Relaxed crystal structures

BaSr3Ti4O12 (I4mm), relaxed in r2SCAN:
{"group": "I4mm", "cell": {"a": 7.844, "c": 7.927}, "sites": [["Ba", "2a", 0, 0, 0.0004], ["Sr", "2a", 0, 0, 0.4955], ["Sr", "4b", 0, 0.5, 0.4962], ["Ti", "8c", 0.2497, 0.2497, 0.744], ["O", "8c", 0.2472, 0.2472, 0.5089], ["O", "8d", 0.2512, 0, 0.2589], ["O", "8d", 0.2527, 0, 0.7565]]}

Mg3ZnTi4O12 (R3), relaxed in r2SCAN:
{"group": "R3", "cell": {"a": 5.057, "c": 27.771}, "sites": [["Zn", "3a", 0, 0, 0.1795], ["Mg", "3a", 0, 0, 0.323], ["Mg", "3a", 0, 0, 0.6778], ["Mg", "3a", 0, 0, 0.8225], ["Ti", "3a", 0, 0, 0.0726], ["Ti", "3a", 0, 0, 0.4277], ["Ti", "3a", 0, 0, 0.5724], ["Ti", "3a", 0, 0, 0.9284], ["O", "9b", 0.683, 0.9808, 0.1229], ["O", "9b", 0.6848, 0.98, 0.6232], ["O", "9b", 0.3152, 0.0215, 0.8768], ["O", "9b", 0.3165, 0.0217, 0.3765]]}

CaPd3Ti4O12 (I23), relaxed in r2SCAN:
{"group": "I23", "cell": {"a": 7.497}, "sites": [["Ca", "2a", 0, 0, 0], ["Pd", "6b", 0, 0.5, 0.5], ["Ti", "8c", 0.254, 0.254, 0.254], ["O", "24f", -0.0006, 0.2947, 0.1789]]}

BaPd3Ti4O12 (I23), relaxed in r2SCAN:
{"group": "I23", "cell": {"a": 7.604}, "sites": [["Ba", "2a", 0, 0, 0], ["Pd", "6b", 0, 0.5, 0.5], ["Ti", "8c", 0.2557, 0.2557, 0.2557], ["O", "24f", -0.0037, 0.3016, 0.1847]]}

MgZn3Ti4O12 (R3), relaxed in r2SCAN:
{"group": "R3", "cell": {"a": 5.079, "c": 27.501}, "sites": [["Mg", "3a", 0, 0, 0.1442], ["Zn", "3a", 0, 0, 0.3911], ["Zn", "3a", 0, 0, 0.6412], ["Zn", "3a", 0, 0, 0.8902], ["Ti", "3a", 0, 0, 0.0009], ["Ti", "3a", 0, 0, 0.2513], ["Ti", "3a", 0, 0, 0.5001], ["Ti", "3a", 0, 0, 0.7514], ["O", "9b", 0.9574, 0.6565, 0.032], ["O", "9b", 0.9546, 0.6535, 0.5312], ["O", "9b", 0.3442, 0.0426, 0.2818], ["O", "9b", 0.343, 0.0409, 0.7822]]}

ScAl3Ti4O12 (R3), relaxed in r2SCAN:
{"group": "R3", "cell": {"a": 5.055, "c": 26.805}, "sites": [["Ti", "3a", 0, 0, 0.077], ["Ti", "3a", 0, 0, 0.1703], ["Al", "3a", 0, 0, 0.3254], ["Al", "3a", 0, 0, 0.4247], ["Ti", "3a", 0, 0, 0.5719], ["Ti", "3a", 0, 0, 0.6751], ["Al", "3a", 0, 0, 0.8221], ["Sc", "3a", 0, 0, 0.9276], ["O", "9b", 0.6666, 0.0016, 0.1224], ["O", "9b", 0.7075, 0.0338, 0.6256], ["O", "9b", 0.2975, 0.001, 0.8696], ["O", "9b", 0.2919, 0.004, 0.3744]]}

CaMg3Ti4O12 (R3), relaxed in r2SCAN:
{"group": "R3", "cell": {"a": 5.119, "c": 28.197}, "sites": [["Ca", "3a", 0, 0, 0.1828], ["Mg", "3a", 0, 0, 0.324], ["Mg", "3a", 0, 0, 0.6787], ["Mg", "3a", 0, 0, 0.8206], ["Ti", "3a", 0, 0, 0.0711], ["Ti", "3a", 0, 0, 0.4266], ["Ti", "3a", 0, 0, 0.5756], ["Ti", "3a", 0, 0, 0.9287], ["O", "9b", 0.6795, 0.982, 0.1205], ["O", "9b", 0.6825, 0.9829, 0.6241], ["O", "9b", 0.3163, 0.0681, 0.8774], ["O", "9b", 0.3178, 0.024, 0.376]]}

Li3Ti4NbO12 (R3), relaxed in r2SCAN:
{"group": "R3", "cell": {"a": 5.048, "c": 27.375}, "sites": [["Ti", "3a", 0, 0, 0.146], ["Li", "3a", 0, 0, 0.395], ["Li", "3a", 0, 0, 0.6389], ["Li", "3a", 0, 0, 0.8909], ["Nb", "3a", 0, 0, 0.9986], ["Ti", "3a", 0, 0, 0.254], ["Ti", "3a", 0, 0, 0.5016], ["Ti", "3a", 0, 0, 0.7438], ["O", "9b", 0.9555, 0.6538, 0.0358], ["O", "9b", 0.9422, 0.646, 0.5312], ["O", "9b", 0.3423, 0.0417, 0.2843], ["O", "9b", 0.3422, 0.0139, 0.7849]]}

Li3Ti4SbO12 (R3), relaxed in r2SCAN:
{"group": "R3", "cell": {"a": 5.043, "c": 27.271}, "sites": [["Ti", "3a", 0, 0, 0.146], ["Li", "3a", 0, 0, 0.3949], ["Li", "3a", 0, 0, 0.6401], ["Li", "3a", 0, 0, 0.8887], ["Sb", "3a", 0, 0, 0.9977], ["Ti", "3a", 0, 0, 0.2542], ["Ti", "3a", 0, 0, 0.5017], ["Ti", "3a", 0, 0, 0.7426], ["O", "9b", 0.9601, 0.6526, 0.0359], ["O", "9b", 0.9405, 0.6461, 0.5324], ["O", "9b", 0.3445, 0.0411, 0.285], ["O", "9b", 0.342, 0.014, 0.7857]]}
